Relaxed point defects in Ag2HgSnTe3S (Cm)

Each is one defect in a periodic cell, named by the atoms that it adds and removes. Nearby atoms may have rearranged, and its site needn't be the most stable one. Unless it was free, the lattice is the bulk crystal's, which may come from another functional.

One S vacancy (Ag12Hg6S5Sn6Te18, charge -2), relaxed in r2SCAN+rVV10:
47
Lattice="4.3189 8.9399 -6.287 4.4197 8.9399 6.2566 8.7385 -8.9399 -0.0304" pbc="T T T"
Hg 5.52 8.957 -5.073
S 8.705 4.492 -4.685
Sn 11.42 -0.08 -3.566
Hg 2.253 4.596 -3.212
Sn 6.712 4.553 -3.229
Hg 10.925 4.329 -3.121
Te 6.454 6.908 -1.879
Te 6.533 10.987 -1.836
Te 2.408 2.197 -1.714
Te 15.221 6.65 -1.677
Te 6.529 -2.292 -1.605
Te 10.844 -2.113 -1.611
Te 10.887 1.993 -1.632
Te 6.548 2.3 -1.594
Te 10.936 6.734 -1.627
Te 10.964 11.102 -1.626
Ag 8.84 -6.632 -0.335
Ag 8.854 15.602 -0.338
Ag 13.159 2.595 -0.18
Ag 8.566 7.017 -0.158
Ag 4.399 6.442 -0.072
Ag 8.636 10.956 -0.07
Ag 8.675 -2.034 0.105
Ag 8.727 1.997 0.097
Ag 13.055 6.484 0.126
Ag 13.064 11.403 0.14
Ag 4.431 -2.359 0.244
Ag 4.45 2.379 0.234
Te 8.922 4.547 1.193
Te 4.528 8.992 1.171
Te 13.264 8.94 1.348
Te 8.914 13.405 1.286
Te 8.862 -4.514 1.379
S 8.786 -0.012 1.525
S 13.151 4.434 1.528
S 4.373 4.52 1.533
S 8.767 8.96 1.458
Te 4.326 0.011 1.601
Sn 6.758 8.933 2.843
Sn 6.739 -0.035 2.918
Hg 11.096 -0.041 2.907
Hg 6.656 4.352 2.919
Sn 11.128 4.475 2.917
Sn 2.417 4.361 3.038
Hg 11.007 8.946 2.985
Te 6.827 6.72 4.517
Te 10.888 2.256 4.6

One Te vacancy (Ag12Hg6S6Sn6Te17, charge +2), loosely relaxed in r2SCAN+rVV10:
47
Lattice="4.3189 8.9399 -6.287 4.4197 8.9399 6.2566 8.7385 -8.9399 -0.0304" pbc="T T T"
S 8.661 4.405 -4.886
S 4.366 8.812 -4.784
Hg 10.934 5.03 -3.808
Sn 6.699 4.43 -3.382
Hg 6.645 8.808 -3.388
Sn 11.128 0.204 -3.333
Hg 2.337 4.523 -3.239
Te 6.699 2.186 -1.754
Te 6.344 11.146 -1.766
Te 6.494 -2.28 -1.664
Te 10.901 -2.079 -1.697
Te 6.499 6.596 -1.665
Te 15.258 6.595 -1.727
Te 10.787 6.805 -1.682
Te 10.825 11.209 -1.671
Te 2.198 2.222 -1.643
Ag 13.002 6.315 -0.165
Ag 8.703 -2.004 -0.053
Ag 4.47 2.496 -0.113
Ag 8.535 10.929 -0.088
Ag 8.687 15.879 -0.106
Ag 8.725 -7.137 -0.038
Ag 4.302 -2.468 0.023
Ag 4.273 6.37 -0.004
Ag 8.593 7.046 0.019
Ag 13.028 11.28 -0.04
Ag 8.403 2.02 0.341
Ag 13.464 2.547 0.356
Te 8.909 -4.565 1.082
Te 13.363 8.802 1.123
Te 4.546 0.032 1.199
Te 8.942 4.524 1.171
Te 4.498 8.897 1.185
Te 8.88 13.418 1.181
S 8.765 -0.067 1.527
S 4.396 4.421 1.492
S 8.778 9.019 1.486
S 13.149 4.595 1.586
Hg 11.145 8.823 2.82
Hg 11.064 -0.03 2.948
Sn 6.746 0.079 2.928
Sn 2.367 4.414 2.872
Sn 11.107 4.438 2.947
Hg 6.696 4.497 2.909
Sn 6.761 8.985 2.872
Te 10.94 2.233 4.613
Te 6.584 6.798 4.564

One Ag vacancy (Ag11Hg6S6Sn6Te18, charge -1), relaxed in r2SCAN+rVV10:
47
Lattice="4.3189 8.9399 -6.287 4.4197 8.9399 6.2566 8.7385 -8.9399 -0.0304" pbc="T T T"
S 13.024 0.158 -4.907
S 8.72 4.452 -4.824
Hg 11.09 4.401 -3.455
Sn 11.13 -0.041 -3.406
Sn 6.73 4.46 -3.397
Hg 6.475 8.946 -3.428
Te 6.534 -2.279 -1.665
Te 10.861 -2.22 -1.698
Te 10.881 2.165 -1.716
Te 6.469 2.292 -1.683
Te 6.528 6.672 -1.715
Te 10.896 6.688 -1.747
Te 15.249 6.674 -1.742
Te 10.943 11.095 -1.689
Te 6.537 11.238 -1.706
Te 1.916 2.118 -1.571
Ag 13.214 11.444 -0.181
Ag 4.176 2.536 -0.111
Ag 13.054 2.507 -0.052
Ag 4.307 -2.461 0.02
Ag 8.662 1.995 -0.025
Ag 4.316 6.451 -0.012
Ag 13.047 6.47 -0.02
Ag 8.693 6.987 -0.046
Ag 8.704 10.935 -0.021
Ag 8.656 15.977 0.008
Ag 8.685 -2.07 0.097
Te 8.955 -4.655 1.081
Te 4.511 0.055 1.216
Te 8.907 4.491 1.218
Te 4.541 8.943 1.22
Te 13.287 8.979 1.185
Te 8.885 13.446 1.205
S 8.776 0.011 1.492
S 4.39 4.464 1.489
S 13.131 4.488 1.481
S 8.766 8.958 1.492
Sn 6.755 -0.032 2.884
Hg 6.661 4.449 2.944
Sn 11.135 4.435 2.918
Sn 2.355 4.484 2.87
Hg 11.076 8.918 2.919
Sn 6.765 8.967 2.927
Hg 11.062 0.112 2.992
Hg 6.706 13.269 3.008
Te 6.549 6.749 4.592
Te 11.253 2.343 4.72

One Hg vacancy (Ag12Hg5S6Sn6Te18, charge -2), relaxed in r2SCAN+rVV10:
47
Lattice="4.3189 8.9399 -6.287 4.4197 8.9399 6.2566 8.7385 -8.9399 -0.0304" pbc="T T T"
S 8.694 4.48 -4.765
S 4.35 8.953 -4.692
Sn 11.076 -0.011 -3.424
Sn 6.706 4.544 -3.287
Hg 10.973 4.453 -3.334
Te 6.476 6.918 -1.977
Te 6.534 10.957 -1.932
Te 6.478 -2.296 -1.665
Te 10.913 -2.19 -1.689
Te 10.914 2.158 -1.672
Te 15.29 6.625 -1.704
Te 10.897 6.771 -1.685
Te 10.901 11.103 -1.699
Te 2.142 2.167 -1.63
Te 6.476 2.295 -1.645
Ag 13.245 2.551 -0.182
Ag 8.516 7.013 -0.179
Ag 4.496 6.442 -0.096
Ag 8.571 10.927 -0.094
Ag 8.683 -1.958 -0.049
Ag 8.681 2.036 -0.006
Ag 13.068 6.445 -0.03
Ag 13.058 11.457 -0.043
Ag 8.65 -6.981 0.058
Ag 4.311 -2.379 0.115
Ag 4.299 2.389 0.111
Ag 8.679 15.943 0.051
Te 8.91 -4.441 1.228
Te 8.878 4.563 1.176
Te 4.555 8.974 1.189
Te 13.214 8.957 1.198
Te 8.932 13.381 1.196
Te 4.426 0.001 1.464
S 8.821 0.024 1.468
S 4.359 4.504 1.48
S 13.153 4.453 1.462
S 8.738 8.946 1.457
Sn 6.771 -0.011 2.836
Hg 11.09 -0.053 2.905
Hg 6.625 4.441 2.925
Sn 11.129 4.473 2.854
Sn 6.759 8.924 2.904
Sn 2.395 4.361 2.986
Hg 10.998 8.948 2.953
Hg 6.722 13.377 2.951
Te 10.949 2.28 4.551
Te 6.575 6.746 4.615

One Hg vacancy (Ag12Hg5S6Sn6Te18, charge -1, atomic moments summing to 0.7 μB), relaxed in r2SCAN+rVV10:
47
Lattice="4.3189 8.9399 -6.287 4.4197 8.9399 6.2566 8.7385 -8.9399 -0.0304" pbc="T T T"
S 8.7 4.481 -4.755
S 4.351 8.957 -4.699
Sn 11.076 -0.006 -3.443
Sn 6.699 4.528 -3.3
Hg 10.975 4.457 -3.322
Te 6.481 6.934 -1.997
Te 6.545 10.955 -1.946
Te 6.493 -2.297 -1.659
Te 10.945 -2.185 -1.685
Te 10.936 2.154 -1.663
Te 15.283 6.625 -1.699
Te 10.88 6.777 -1.671
Te 10.89 11.094 -1.7
Te 2.14 2.173 -1.622
Te 6.486 2.293 -1.63
Ag 13.27 2.545 -0.183
Ag 8.498 7.011 -0.175
Ag 8.7 -1.959 -0.053
Ag 4.533 6.442 -0.099
Ag 8.569 10.93 -0.095
Ag 8.641 -6.98 0.044
Ag 8.694 2.032 -0.006
Ag 13.064 6.443 -0.03
Ag 13.038 11.465 -0.036
Ag 8.683 15.947 0.042
Ag 4.32 -2.381 0.111
Ag 4.305 2.381 0.109
Te 8.894 -4.444 1.228
Te 8.867 4.558 1.184
Te 4.554 8.97 1.199
Te 13.197 8.957 1.201
Te 8.924 13.385 1.193
Te 4.417 -0.004 1.468
S 8.833 0.021 1.472
S 13.153 4.449 1.464
S 4.356 4.501 1.477
S 8.732 8.946 1.462
Sn 6.77 -0.018 2.818
Sn 11.126 4.473 2.849
Hg 11.091 -0.047 2.911
Hg 6.618 4.445 2.928
Sn 6.756 8.926 2.913
Hg 6.718 13.374 2.949
Sn 2.385 4.376 2.966
Hg 10.983 8.947 2.955
Te 10.925 2.287 4.557
Te 6.58 6.741 4.626

One Sn vacancy (Ag12Hg6S6Sn5Te18, charge -4), loosely relaxed in r2SCAN+rVV10:
47
Lattice="4.3189 8.9399 -6.287 4.4197 8.9399 6.2566 8.7385 -8.9399 -0.0304" pbc="T T T"
S 12.923 0.015 -4.795
S 8.711 4.441 -4.757
Hg 6.31 8.916 -3.541
Sn 6.706 4.451 -3.348
Hg 10.981 -4.185 -3.097
Hg 10.997 4.123 -3.111
Te 10.931 -1.79 -1.885
Te 10.988 1.74 -1.841
Te 6.519 -2.272 -1.676
Te 2.117 2.216 -1.747
Te 6.53 2.24 -1.679
Te 15.259 6.642 -1.687
Te 6.496 6.676 -1.682
Te 10.939 6.689 -1.74
Te 10.917 11.121 -1.676
Te 6.498 11.216 -1.695
Ag 8.866 1.995 -0.158
Ag 8.854 -1.993 -0.126
Ag 4.278 2.477 -0.053
Ag 12.88 2.627 -0.132
Ag 4.126 6.479 -0.09
Ag 8.714 6.975 -0.085
Ag 8.723 -6.989 0.033
Ag 4.324 -2.5 0.038
Ag 8.665 10.951 -0.001
Ag 8.697 15.967 0.021
Ag 13.028 6.664 0.095
Ag 13.047 11.249 0.103
Te 8.844 -4.439 1.241
Te 8.891 4.468 1.178
Te 4.534 9.01 1.163
Te 4.523 0.015 1.288
Te 8.88 13.426 1.263
S 8.754 0.017 1.446
S 4.367 4.498 1.449
S 13.134 4.529 1.471
S 8.764 8.937 1.484
Te 13.599 8.957 1.452
Hg 11.201 8.906 2.711
Sn 6.788 -0.029 2.913
Hg 11.048 -0.022 2.911
Hg 6.653 4.431 2.896
Sn 2.366 4.46 2.895
Sn 11.139 4.469 2.883
Sn 6.742 8.919 2.882
Te 10.927 2.283 4.6
Te 6.566 6.714 4.584

One Sn vacancy (Ag12Hg6S6Sn5Te18, charge -3, atomic moments summing to 0.7 μB), relaxed in r2SCAN+rVV10:
47
Lattice="4.3189 8.9399 -6.287 4.4197 8.9399 6.2566 8.7385 -8.9399 -0.0304" pbc="T T T"
S 12.936 0.013 -4.78
S 8.72 4.43 -4.741
Hg 6.326 8.92 -3.52
Sn 6.705 4.453 -3.348
Hg 11.016 -4.192 -3.139
Hg 11.042 4.145 -3.123
Te 10.871 -1.787 -1.877
Te 10.955 1.734 -1.85
Te 6.51 -2.272 -1.69
Te 2.129 2.24 -1.73
Te 6.547 2.238 -1.684
Te 15.268 6.636 -1.691
Te 6.485 6.669 -1.687
Te 10.955 6.68 -1.71
Te 10.911 11.103 -1.677
Te 6.474 11.213 -1.694
Ag 8.806 -1.995 -0.103
Ag 8.858 1.991 -0.114
Ag 12.833 2.62 -0.126
Ag 4.112 6.49 -0.103
Ag 8.703 6.979 -0.103
Ag 8.72 -7.006 0.033
Ag 4.337 -2.521 0.044
Ag 4.299 2.476 -0.048
Ag 8.654 10.959 -0.008
Ag 8.699 15.986 0.007
Ag 13.053 6.665 0.108
Ag 13.043 11.259 0.099
Te 8.878 -4.454 1.218
Te 8.904 4.479 1.175
Te 4.524 9.011 1.167
Te 8.89 13.444 1.241
Te 4.508 0.003 1.275
S 4.375 4.513 1.434
S 8.741 0.009 1.472
S 13.134 4.522 1.466
S 8.766 8.941 1.469
Te 13.604 8.952 1.458
Hg 11.191 8.906 2.704
Sn 6.76 -0.046 2.91
Hg 11.05 -0.019 2.925
Hg 6.66 4.431 2.904
Sn 2.388 4.455 2.9
Sn 11.143 4.457 2.885
Sn 6.745 8.942 2.864
Te 10.932 2.277 4.612
Te 6.583 6.737 4.575

One interstitial S atom (Ag12Hg6S7Sn6Te18, charge -2), loosely relaxed in r2SCAN+rVV10:
49
Lattice="4.3189 8.9399 -6.287 4.4197 8.9399 6.2566 8.7385 -8.9399 -0.0304" pbc="T T T"
S 8.727 4.487 -4.796
S 4.424 9.007 -4.781
Sn 11.08 0.003 -3.54
Sn 6.705 4.441 -3.387
Hg 10.91 4.316 -3.253
Hg 6.588 8.991 -3.14
Te 10.838 -2.175 -1.927
Te 6.545 11.389 -1.775
Te 6.466 2.234 -1.724
Te 2.221 2.28 -1.674
Te 6.407 6.607 -1.651
Te 10.855 6.741 -1.746
Te 10.795 11.171 -1.667
Te 6.702 -2.386 -1.626
Te 10.841 2.033 -1.633
Te 15.299 6.443 -1.272
Ag 8.668 -7.055 -0.196
Ag 4.403 -2.542 -0.104
Ag 13.094 2.484 -0.139
Ag 8.637 6.997 -0.123
Ag 13.027 11.549 -0.137
Ag 8.573 2.03 -0.011
Ag 8.589 10.906 0.013
Ag 8.91 15.985 0.012
Ag 4.335 2.39 0.078
Ag 12.895 6.529 0.083
Ag 4.282 6.582 0.073
Ag 8.701 -2.027 0.223
Te 13.227 9.065 1.101
Te 8.965 13.43 1.128
Te 8.7 -4.717 1.234
Te 4.347 -0.091 1.238
Te 8.901 4.518 1.159
Te 4.839 9.096 1.272
S 10.936 -2.035 1.421
S 13.07 4.444 1.399
S 8.975 8.922 1.447
S 8.477 0.126 1.53
S 4.504 4.401 1.464
Sn 11.11 4.397 2.848
Sn 2.378 4.76 2.77
Hg 6.674 13.413 2.789
Sn 6.547 0.057 2.914
Hg 6.672 4.437 2.883
Sn 6.997 9.038 2.884
Hg 11.145 8.818 2.98
Hg 11.026 -0.246 3.155
Te 10.887 2.147 4.47
Te 6.673 6.79 4.504

One interstitial S atom (Ag12Hg6S7Sn6Te18, charge -1, atomic moments summing to 0.7 μB), loosely relaxed in r2SCAN+rVV10:
49
Lattice="4.3189 8.9399 -6.287 4.4197 8.9399 6.2566 8.7385 -8.9399 -0.0304" pbc="T T T"
S 8.693 4.485 -4.765
S 4.425 9.022 -4.792
Sn 11.08 0.01 -3.555
Sn 6.664 4.443 -3.375
Hg 10.876 4.343 -3.239
Hg 6.576 8.991 -3.163
Te 10.878 -2.189 -1.953
Te 6.554 11.373 -1.751
Te 10.831 2.037 -1.654
Te 2.228 2.254 -1.714
Te 6.502 2.264 -1.67
Te 10.823 6.737 -1.725
Te 10.813 11.138 -1.666
Te 6.669 -2.332 -1.634
Te 6.432 6.621 -1.64
Te 15.281 6.496 -1.331
Ag 8.698 -7.03 -0.201
Ag 13.071 2.52 -0.167
Ag 4.394 -2.535 -0.062
Ag 8.63 6.996 -0.066
Ag 13.031 11.549 -0.116
Ag 8.609 10.898 0.024
Ag 8.873 16.005 -0.007
Ag 8.62 2.023 0.05
Ag 4.314 2.42 0.059
Ag 12.898 6.503 0.057
Ag 4.29 6.609 0.061
Ag 8.734 -2.119 0.159
Te 13.226 9.043 1.091
Te 8.97 13.438 1.104
Te 4.35 -0.069 1.24
Te 8.936 4.518 1.198
Te 8.711 -4.699 1.275
S 10.943 -2.071 1.329
Te 4.783 9.106 1.268
S 13.082 4.446 1.417
S 8.493 0.057 1.504
S 4.512 4.426 1.459
S 8.947 8.932 1.485
Sn 2.404 4.72 2.794
Hg 6.697 13.388 2.764
Sn 6.56 0.025 2.909
Hg 6.685 4.404 2.894
Sn 11.144 4.417 2.885
Sn 6.954 8.969 2.895
Hg 11.156 8.898 2.975
Hg 10.971 -0.218 3.1
Te 10.896 2.172 4.495
Te 6.663 6.747 4.528

One interstitial Te atom (Ag12Hg6S6Sn6Te19, charge -2), relaxed in r2SCAN+rVV10:
49
Lattice="4.3189 8.9399 -6.287 4.4197 8.9399 6.2566 8.7385 -8.9399 -0.0304" pbc="T T T"
S 4.712 8.939 -4.852
S 8.743 4.384 -4.705
Sn 11.038 -0.005 -4.019
Hg 6.937 8.994 -3.613
Hg 11.229 4.108 -3.369
Sn 6.731 4.583 -3.347
Hg 2.297 4.604 -3.18
Hg 6.352 0.281 -2.916
Te 10.723 6.487 -1.893
Te 10.618 11.412 -1.944
Te 10.838 -1.985 -1.819
Te 10.852 1.9 -1.787
Te 15.206 6.788 -1.765
Te 6.627 11.193 -1.775
Te 6.57 6.827 -1.729
Te 2.196 2.222 -1.645
Te 6.428 -2.264 -1.443
Te 6.487 2.56 -1.448
Ag 12.954 5.537 -0.598
Ag 12.812 11.995 -0.46
Te 13.349 9.186 -0.4
Ag 13.073 2.306 -0.284
Ag 4.24 6.397 -0.235
Ag 8.632 15.939 -0.083
Ag 8.697 -6.952 0.003
Ag 8.748 -1.909 0.017
Ag 8.756 1.951 0.029
Ag 8.696 7.017 0.027
Ag 8.674 10.984 0.082
Ag 4.179 -2.493 0.223
Ag 4.213 2.226 0.228
Te 9.072 4.505 1.145
Te 9.066 -4.423 1.19
Te 4.583 8.823 1.152
S 4.439 4.466 1.321
Te 8.91 13.476 1.251
Te 5.055 -0.096 1.357
S 13.325 4.134 1.425
S 8.957 0.035 1.583
Te 12.289 7.688 1.636
S 8.716 8.989 1.551
Hg 6.732 4.718 2.658
Sn 11.349 4.781 2.775
Hg 11.24 0.313 2.897
Sn 2.568 4.542 2.933
Sn 6.711 8.997 2.919
Sn 7.257 0.003 3.382
Te 11.038 2.582 4.536
Te 6.601 6.787 4.587

One interstitial Ag atom (Ag13Hg6S6Sn6Te18, charge +1), loosely relaxed in r2SCAN+rVV10:
49
Lattice="4.3189 8.9399 -6.287 4.4197 8.9399 6.2566 8.7385 -8.9399 -0.0304" pbc="T T T"
S 8.721 4.51 -4.759
S 4.383 8.946 -4.703
Hg 11.027 4.387 -3.382
Sn 6.711 4.485 -3.359
Sn 11.108 -0.024 -3.337
Hg 6.672 8.9 -3.265
Te 6.452 -2.308 -1.689
Te 10.944 -2.217 -1.654
Te 2.203 2.152 -1.714
Te 10.919 2.174 -1.663
Te 6.476 2.272 -1.721
Te 15.238 6.597 -1.704
Te 10.963 6.706 -1.744
Te 10.96 11.114 -1.703
Te 6.508 11.209 -1.653
Te 6.515 6.641 -1.626
Ag 8.66 -2.011 -0.139
Ag 8.653 2.092 -0.085
Ag 8.762 6.973 -0.111
Ag 8.732 10.964 -0.091
Ag 8.729 -6.96 0.033
Ag 4.27 -2.461 0.045
Ag 4.312 2.536 -0.007
Ag 13.06 2.476 0.019
Ag 13.049 6.477 0.043
Ag 13.061 11.467 0.036
Ag 8.707 15.918 0.021
Ag 4.335 6.533 0.107
Te 8.928 -4.454 1.168
Te 4.496 0.042 1.207
Te 8.918 4.519 1.191
Te 13.34 8.966 1.195
Te 8.92 13.428 1.186
S 8.604 0.026 1.31
Te 4.569 8.981 1.34
S 8.946 8.966 1.364
S 4.413 4.49 1.505
S 13.154 4.482 1.484
Sn 6.986 8.923 2.793
Hg 10.542 -0.06 2.881
Sn 6.694 -0.023 2.895
Sn 2.406 4.406 2.898
Hg 6.687 4.425 2.911
Sn 11.142 4.458 2.871
Hg 11.135 8.899 2.93
Hg 6.702 13.416 2.925
Ag 12.998 0.005 4.27
Te 6.597 6.768 4.542
Te 10.916 2.277 4.588

One interstitial Hg atom (Ag12Hg7S6Sn6Te18, charge +2), loosely relaxed in r2SCAN+rVV10:
49
Lattice="4.3189 8.9399 -6.287 4.4197 8.9399 6.2566 8.7385 -8.9399 -0.0304" pbc="T T T"
S 8.722 4.503 -4.744
S 4.377 8.955 -4.711
Hg 11.021 4.33 -3.37
Sn 6.703 4.519 -3.36
Sn 11.121 -0.023 -3.32
Hg 6.598 8.911 -3.239
Te 2.309 2.185 -1.76
Te 10.984 6.685 -1.778
Te 6.46 -2.321 -1.679
Te 6.476 2.293 -1.735
Te 15.186 6.551 -1.688
Te 10.988 11.112 -1.719
Te 10.953 -2.186 -1.615
Te 10.929 2.149 -1.626
Te 6.532 6.653 -1.601
Te 6.537 11.222 -1.617
Ag 8.778 -7.011 -0.108
Ag 8.663 -2.069 -0.102
Ag 8.643 2.085 -0.08
Ag 8.804 6.977 -0.131
Ag 8.786 11.023 -0.078
Ag 8.755 15.97 -0.083
Ag 13.074 2.47 0.036
Ag 4.36 2.564 0.024
Ag 4.317 -2.463 0.083
Ag 4.349 6.55 0.131
Ag 12.998 6.461 0.093
Ag 13.029 11.444 0.1
Te 8.898 -4.536 1.135
Te 4.386 0.057 1.195
Te 8.9 4.525 1.166
Te 13.364 8.945 1.207
Te 8.92 13.502 1.158
S 8.459 0.009 1.273
S 9.097 8.986 1.305
Te 4.723 8.986 1.366
S 4.411 4.515 1.525
S 13.155 4.463 1.509
Sn 11.114 4.473 2.838
Sn 7.178 8.944 2.753
Sn 6.56 -0.031 2.88
Sn 2.38 4.358 2.86
Hg 6.692 4.412 2.9
Hg 6.725 13.497 2.925
Hg 11.198 8.898 2.976
Hg 10.075 -0.092 3.139
Hg 12.978 -0.016 4.116
Te 6.702 6.779 4.513
Te 10.857 2.277 4.588

One interstitial Sn atom (Ag12Hg6S6Sn7Te18, charge +4), relaxed in r2SCAN+rVV10:
49
Lattice="4.3189 8.9399 -6.287 4.4197 8.9399 6.2566 8.7385 -8.9399 -0.0304" pbc="T T T"
S 8.662 4.351 -4.792
S 4.374 8.882 -4.842
Sn 11.129 -0.04 -3.427
Sn 14.969 4.264 -3.391
Sn 6.682 4.454 -3.368
Hg 6.543 8.68 -3.401
Hg 10.813 4.303 -3.294
Hg 2.45 4.575 -3.245
Te 6.325 -2.219 -1.807
Te 15.146 6.672 -1.824
Te 10.761 -2.144 -1.664
Te 10.852 2.073 -1.656
Te 6.507 2.25 -1.74
Te 11.074 6.639 -1.702
Te 6.377 11.014 -1.712
Te 10.645 11.025 -1.675
Te 2.203 2.314 -1.566
Te 6.626 6.586 -1.59
Ag 12.906 11.493 -0.256
Ag 4.285 6.503 -0.202
Ag 8.848 15.898 -0.164
Ag 8.456 -1.948 -0.141
Ag 12.993 2.663 -0.121
Ag 8.859 7.142 -0.11
Ag 8.736 -6.986 0.029
Ag 8.607 2.087 -0.021
Ag 4.448 2.655 0.004
Ag 8.397 11.04 0.088
Ag 13.03 6.461 0.243
Ag 4.547 -2.454 0.349
Te 9.159 4.585 1.011
Te 8.608 -4.429 1.101
Te 13.4 9.032 1.06
Te 4.443 0.113 1.204
Te 8.915 13.493 1.15
S 8.547 0.027 1.356
Te 4.604 8.935 1.446
S 8.932 9.06 1.434
S 13.304 4.402 1.544
S 4.079 4.551 1.666
Hg 11.296 8.957 2.84
Sn 6.629 -0.107 2.909
Hg 7.43 3.813 2.897
Sn 11.259 4.495 2.863
Sn 7.053 9.145 2.949
Hg 10.421 0.333 2.96
Sn 4.517 6.606 3.026
Te 6.924 6.691 4.446
Te 10.979 2.373 4.647

One interstitial Sn atom (Ag12Hg6S6Sn7Te18, charge +2), relaxed in r2SCAN+rVV10:
49
Lattice="4.3189 8.9399 -6.287 4.4197 8.9399 6.2566 8.7385 -8.9399 -0.0304" pbc="T T T"
S 13.072 0.065 -4.852
S 8.72 4.408 -4.785
Sn 11.034 0.161 -3.501
Hg 6.657 9.026 -3.525
Sn 6.719 4.429 -3.39
Hg 10.938 4.536 -3.266
Te 10.57 -2.037 -1.891
Te 6.555 -2.264 -1.784
Te 6.456 6.726 -1.823
Te 15.208 6.681 -1.752
Te 10.577 11.215 -1.847
Te 10.887 2.227 -1.664
Te 6.529 2.285 -1.659
Te 6.604 11.195 -1.746
Te 2.147 2.376 -1.607
Te 10.848 6.804 -1.628
Ag 4.049 6.481 -0.448
Ag 4.294 -2.763 -0.255
Ag 12.902 11.542 -0.306
Ag 13.133 2.462 -0.153
Ag 8.661 -6.876 -0.016
Ag 8.679 2.037 0.014
Ag 13.051 6.502 -0.002
Ag 8.556 7.001 -0.049
Ag 8.531 15.937 0.034
Ag 8.552 -1.902 0.079
Ag 4.352 2.276 0.057
Ag 8.594 10.918 0.161
Te 13.257 9.082 1.018
Te 4.585 -0.228 1.127
Te 8.952 13.45 1.148
Te 8.754 -4.401 1.208
S 4.026 4.48 1.208
Te 9.131 4.505 1.238
Te 4.604 8.884 1.198
S 13.364 4.447 1.336
S 8.757 0.081 1.521
S 8.773 8.919 1.549
Sn 6.101 6.026 1.571
Sn 11.451 4.472 2.814
Sn 6.748 0.012 2.91
Hg 11.068 -0.01 2.882
Sn 2.223 4.484 2.9
Hg 11.168 9.007 2.871
Hg 6.812 13.524 2.926
Sn 6.813 9.158 2.989
Hg 8.02 4.357 3.806
Te 10.974 2.298 4.511
Te 6.409 6.864 4.565

S in place of one Ag atom (Ag11Hg6S7Sn6Te18, charge +1), loosely relaxed in r2SCAN+rVV10:
48
Lattice="4.3189 8.9399 -6.287 4.4197 8.9399 6.2566 8.7385 -8.9399 -0.0304" pbc="T T T"
S 8.776 4.442 -4.744
S 13.023 0.148 -4.616
Hg 11.111 4.449 -3.3
Sn 6.755 4.474 -3.349
Hg 6.722 0.034 -3.223
Sn 11.08 0.042 -3.199
Hg 6.492 8.983 -3.243
Te 2.096 2.302 -2.01
Te 6.491 6.65 -1.661
Te 10.888 6.754 -1.687
Te 11.177 11.135 -1.66
Te 6.549 -2.254 -1.57
Te 10.792 -2.18 -1.559
Te 6.237 2.326 -1.643
Te 15.378 6.734 -1.607
Te 10.763 2.24 -1.543
Te 6.667 11.225 -1.508
Ag 13.063 2.581 -0.135
Ag 13.086 6.542 -0.075
Ag 8.43 1.994 -0.037
Ag 4.292 6.402 0.026
Ag 8.678 6.994 -0.037
Ag 8.956 10.812 -0.036
Ag 13.431 11.407 -0.024
Ag 4.309 -2.508 0.059
Ag 3.985 2.477 0.08
Ag 8.753 16.035 0.244
Ag 8.619 -2.303 0.286
Te 4.555 8.978 1.13
Te 8.981 13.394 1.141
Te 8.826 4.487 1.212
Te 9.011 -4.765 1.318
Te 4.432 0.006 1.291
Te 13.325 8.964 1.293
S 8.628 -0.05 1.389
S 13.116 4.536 1.429
S 8.851 8.898 1.546
S 4.346 4.462 1.582
Hg 10.937 -0.434 2.56
Hg 15.465 4.955 2.634
Sn 11.102 4.691 2.802
Sn 6.777 8.791 2.821
Sn 6.7 0.001 2.921
Hg 6.589 4.484 2.977
Sn 2.397 4.48 3.092
Te 10.942 2.195 4.14
Te 6.542 6.759 4.671
S 13.111 1.656 5.198

Te in place of one Ag atom (Ag11Hg6S6Sn6Te19, charge +3), loosely relaxed in r2SCAN+rVV10:
48
Lattice="4.3189 8.9399 -6.287 4.4197 8.9399 6.2566 8.7385 -8.9399 -0.0304" pbc="T T T"
S 8.659 4.494 -4.795
S 4.342 8.705 -4.539
Hg 10.857 4.434 -3.353
Sn 6.662 4.45 -3.366
Sn 10.985 -0.032 -3.286
Hg 6.879 8.815 -3.204
Te 2.403 2.311 -1.775
Te 6.417 -2.304 -1.664
Te 6.469 2.237 -1.707
Te 10.821 2.207 -1.676
Te 15.17 6.582 -1.733
Te 10.914 6.724 -1.712
Te 10.948 11.144 -1.695
Te 6.534 11.16 -1.698
Te 10.852 -2.201 -1.587
Te 6.47 6.587 -1.614
Ag 13.038 2.558 -0.157
Te 8.818 -7.104 -0.14
Ag 8.574 -1.818 -0.093
Ag 8.695 6.983 -0.082
Ag 8.616 15.957 -0.093
Ag 4.233 -2.475 0.038
Ag 8.611 1.963 0.006
Ag 13.017 6.436 0.02
Ag 8.722 10.902 -0.045
Ag 4.407 2.539 0.123
Ag 4.281 6.546 0.095
Ag 13.026 11.408 0.061
Te 8.861 -4.402 1.141
Te 8.903 13.429 1.123
Te 4.597 0.01 1.204
Te 8.914 4.483 1.163
Te 13.264 8.908 1.198
Te 4.548 9.067 1.19
S 8.808 0.016 1.518
S 13.146 4.44 1.459
S 4.441 4.548 1.525
S 8.772 8.932 1.456
Hg 15.421 4.726 2.747
Hg 11.112 -0.19 2.848
Sn 11.137 4.533 2.837
Sn 6.773 8.876 2.849
Sn 6.794 -0.008 2.925
Sn 2.454 4.393 2.914
Hg 6.741 4.478 2.944
Hg 11.027 8.886 2.901
Te 10.834 2.259 4.536
Te 6.528 6.769 4.603
